Relaxed surfaces of LaNi4Mg (F-43m)

Miller indices refer to the conventional cell with roughly a = 7.1 Å. A slab's termination, or an adsorbate's site, needn't be the most stable one. Unless it was free, the lattice is the bulk crystal's, which may come from another functional.

A (100) slab with C added as an adsorbate (1 C, 6 La, 6 Mg and 24 Ni atoms), relaxed in RPBE with the first 25 atoms held:
37
Lattice="7.22 0 0 0 7.22 0 0 0 26.47" pbc="T T F"
Mg 5.415 1.805 6.806
Ni 2.857 1.035 7.698
Ni 0.753 2.575 7.698
Ni 6.184 4.365 7.692
Ni 4.646 6.465 7.692
La 3.298 3.919 8.021
La 0.312 6.911 8.021
Ni 4.56 0.942 9.365
Ni 6.27 2.668 9.365
Ni 0.854 4.47 9.369
Ni 2.756 6.36 9.369
Mg 1.805 1.805 10.102
Mg 5.415 5.415 10.092
Ni 6.367 0.857 11.064
Ni 4.463 2.753 11.064
Ni 2.721 4.495 11.089
Ni 0.889 6.335 11.089
La 3.626 0 11.985
La 7.204 3.61 11.985
Ni 0.889 0.885 12.881
Ni 2.721 2.725 12.881
Ni 4.463 4.467 12.906
Ni 6.367 6.363 12.906
Mg 5.415 1.805 13.878
Mg 1.805 5.415 13.868
Ni 2.784 0.872 14.615
Ni 0.826 2.738 14.615
Ni 6.236 4.534 14.615
Ni 4.594 6.296 14.615
La 0.297 0.275 15.925
La 3.313 3.335 15.925
Ni 4.822 0.766 16.304
Ni 6.008 2.844 16.304
Ni 0.541 4.386 16.424
Ni 3.069 6.444 16.424
C 1.805 5.415 16.996
Mg 5.415 5.415 17.229

A (100) slab with C added as an adsorbate (1 C, 6 La, 6 Mg and 24 Ni atoms), relaxed in RPBE with the first 25 atoms held:
37
Lattice="7.22 0 0 0 7.22 0 0 0 26.47" pbc="T T F"
Mg 5.415 1.805 6.806
Ni 2.857 1.035 7.698
Ni 0.753 2.575 7.698
Ni 6.184 4.365 7.692
Ni 4.646 6.465 7.692
La 3.298 3.919 8.021
La 0.312 6.911 8.021
Ni 4.56 0.942 9.365
Ni 6.27 2.668 9.365
Ni 0.854 4.47 9.369
Ni 2.756 6.36 9.369
Mg 1.805 1.805 10.102
Mg 5.415 5.415 10.092
Ni 6.367 0.857 11.064
Ni 4.463 2.753 11.064
Ni 2.721 4.495 11.089
Ni 0.889 6.335 11.089
La 3.626 0 11.985
La 7.204 3.61 11.985
Ni 0.889 0.885 12.881
Ni 2.721 2.725 12.881
Ni 4.463 4.467 12.906
Ni 6.367 6.363 12.906
Mg 5.415 1.805 13.878
Mg 1.805 5.415 13.868
Ni 2.773 0.842 14.586
Ni 0.91 2.693 14.619
Ni 6.238 4.583 14.603
Ni 4.556 6.282 14.607
La 0.326 0.3 16.012
La 3.311 3.286 16.011
Ni 4.661 0.754 16.281
Ni 6.162 2.838 16.327
Ni 0.77 4.673 16.318
Ni 2.858 6.169 16.275
C 0.733 2.883 16.529
Mg 5.392 5.44 17.169

A (100) slab with C added as an adsorbate (1 C, 6 La, 6 Mg and 24 Ni atoms), relaxed in RPBE with the first 25 atoms held:
37
Lattice="7.22 0 0 0 7.22 0 0 0 26.47" pbc="T T F"
Mg 5.415 1.805 6.806
Ni 2.857 1.035 7.698
Ni 0.753 2.575 7.698
Ni 6.184 4.365 7.692
Ni 4.646 6.465 7.692
La 3.298 3.919 8.021
La 0.312 6.911 8.021
Ni 4.56 0.942 9.365
Ni 6.27 2.668 9.365
Ni 0.854 4.47 9.369
Ni 2.756 6.36 9.369
Mg 1.805 1.805 10.102
Mg 5.415 5.415 10.092
Ni 6.367 0.857 11.064
Ni 4.463 2.753 11.064
Ni 2.721 4.495 11.089
Ni 0.889 6.335 11.089
La 3.626 0 11.985
La 7.204 3.61 11.985
Ni 0.889 0.885 12.881
Ni 2.721 2.725 12.881
Ni 4.463 4.467 12.906
Ni 6.367 6.363 12.906
Mg 5.415 1.805 13.878
Mg 1.805 5.415 13.868
C 1.805 1.805 14.169
Ni 6.217 4.598 14.681
Ni 4.613 6.232 14.681
Ni 2.978 0.629 14.825
Ni 0.632 2.981 14.825
La 0.27 0.267 15.974
La 3.34 3.343 15.974
Ni 4.764 0.697 16.435
Ni 6.066 2.913 16.435
Ni 0.692 4.768 16.43
Ni 2.918 6.062 16.43
Mg 5.415 5.415 17.366

A (100) slab (6 La, 6 Mg and 24 Ni atoms), relaxed in RPBE with the first 25 atoms held:
36
Lattice="7.22 0 0 0 7.22 0 0 0 26.47" pbc="T T F"
Mg 5.415 1.805 6.806
Ni 2.857 1.035 7.698
Ni 0.753 2.575 7.698
Ni 6.184 4.365 7.692
Ni 4.646 6.465 7.692
La 3.298 3.919 8.021
La 0.312 6.911 8.021
Ni 4.56 0.942 9.365
Ni 6.27 2.668 9.365
Ni 0.854 4.47 9.369
Ni 2.756 6.36 9.369
Mg 1.805 1.805 10.102
Mg 5.415 5.415 10.092
Ni 6.367 0.857 11.064
Ni 4.463 2.753 11.064
Ni 2.721 4.495 11.089
Ni 0.889 6.335 11.089
La 3.626 0 11.985
La 7.204 3.61 11.985
Ni 0.889 0.885 12.881
Ni 2.721 2.725 12.881
Ni 4.463 4.467 12.906
Ni 6.367 6.363 12.906
Mg 5.415 1.805 13.878
Mg 1.805 5.415 13.868
Ni 2.753 0.861 14.605
Ni 0.857 2.749 14.605
Ni 6.272 4.552 14.606
Ni 4.558 6.278 14.606
La 0.307 0.304 15.952
La 3.303 3.306 15.952
Ni 4.642 0.754 16.282
Ni 6.188 2.856 16.282
Ni 0.755 4.648 16.273
Ni 2.855 6.182 16.273
Mg 5.415 5.415 17.163

A (100) slab with O added as an adsorbate (6 La, 6 Mg, 24 Ni and 1 O atoms), relaxed in RPBE with the first 25 atoms held:
37
Lattice="7.22 0 0 0 7.22 0 0 0 26.47" pbc="T T F"
Mg 5.415 1.805 6.806
Ni 2.857 1.035 7.698
Ni 0.753 2.575 7.698
Ni 6.184 4.365 7.692
Ni 4.646 6.465 7.692
La 3.298 3.919 8.021
La 0.312 6.911 8.021
Ni 4.56 0.942 9.365
Ni 6.27 2.668 9.365
Ni 0.854 4.47 9.369
Ni 2.756 6.36 9.369
Mg 1.805 1.805 10.102
Mg 5.415 5.415 10.092
Ni 6.367 0.857 11.064
Ni 4.463 2.753 11.064
Ni 2.721 4.495 11.089
Ni 0.889 6.335 11.089
La 3.626 0 11.985
La 7.204 3.61 11.985
Ni 0.889 0.885 12.881
Ni 2.721 2.725 12.881
Ni 4.463 4.467 12.906
Ni 6.367 6.363 12.906
Mg 5.415 1.805 13.878
Mg 1.805 5.415 13.868
Ni 2.782 0.885 14.588
Ni 0.835 2.744 14.582
Ni 6.27 4.591 14.612
Ni 4.53 6.283 14.56
La 3.347 3.311 15.944
La 0.406 0.377 16.235
Ni 0.814 4.59 16.235
Ni 2.82 6.118 16.206
Ni 4.561 0.72 16.309
Ni 6.166 2.949 16.282
Mg 5.436 5.458 17.227
O 5.876 0.127 17.562

A (100) slab with O added as an adsorbate (6 La, 6 Mg, 24 Ni and 1 O atoms), relaxed in RPBE with the first 25 atoms held:
37
Lattice="7.22 0 0 0 7.22 0 0 0 26.47" pbc="T T F"
Mg 5.415 1.805 6.806
Ni 2.857 1.035 7.698
Ni 0.753 2.575 7.698
Ni 6.184 4.365 7.692
Ni 4.646 6.465 7.692
La 3.298 3.919 8.021
La 0.312 6.911 8.021
Ni 4.56 0.942 9.365
Ni 6.27 2.668 9.365
Ni 0.854 4.47 9.369
Ni 2.756 6.36 9.369
Mg 1.805 1.805 10.102
Mg 5.415 5.415 10.092
Ni 6.367 0.857 11.064
Ni 4.463 2.753 11.064
Ni 2.721 4.495 11.089
Ni 0.889 6.335 11.089
La 3.626 0 11.985
La 7.204 3.61 11.985
Ni 0.889 0.885 12.881
Ni 2.721 2.725 12.881
Ni 4.463 4.467 12.906
Ni 6.367 6.363 12.906
Mg 5.415 1.805 13.878
Mg 1.805 5.415 13.868
Ni 2.789 0.865 14.605
Ni 0.842 2.763 14.582
Ni 6.241 4.542 14.63
Ni 4.552 6.284 14.59
La 3.295 3.316 15.899
La 0.352 0.297 16.043
Ni 4.593 0.727 16.339
Ni 0.76 4.624 16.268
Ni 2.862 6.147 16.252
Ni 6.205 2.883 16.366
Mg 5.401 5.392 17.134
O 6.011 1.3 17.408

A (100) slab with O added as an adsorbate (6 La, 6 Mg, 24 Ni and 1 O atoms), relaxed in RPBE with the first 25 atoms held:
37
Lattice="7.22 0 0 0 7.22 0 0 0 26.47" pbc="T T F"
Mg 5.415 1.805 6.806
Ni 2.857 1.035 7.698
Ni 0.753 2.575 7.698
Ni 6.184 4.365 7.692
Ni 4.646 6.465 7.692
La 3.298 3.919 8.021
La 0.312 6.911 8.021
Ni 4.56 0.942 9.365
Ni 6.27 2.668 9.365
Ni 0.854 4.47 9.369
Ni 2.756 6.36 9.369
Mg 1.805 1.805 10.102
Mg 5.415 5.415 10.092
Ni 6.367 0.857 11.064
Ni 4.463 2.753 11.064
Ni 2.721 4.495 11.089
Ni 0.889 6.335 11.089
La 3.626 0 11.985
La 7.204 3.61 11.985
Ni 0.889 0.885 12.881
Ni 2.721 2.725 12.881
Ni 4.463 4.467 12.906
Ni 6.367 6.363 12.906
Mg 5.415 1.805 13.878
Mg 1.805 5.415 13.868
Ni 2.69 0.937 14.594
Ni 1.01 2.69 14.641
Ni 6.37 4.485 14.596
Ni 4.51 6.392 14.61
Mg 6.985 7.023 15.446
Ni 6.496 2.497 16.186
La 3.977 3.986 16.167
Ni 2.425 6.408 16.188
Ni 4.473 0.935 16.284
Ni 0.879 4.511 16.255
La 1.68 1.451 17.604
O 3.664 2.221 17.635
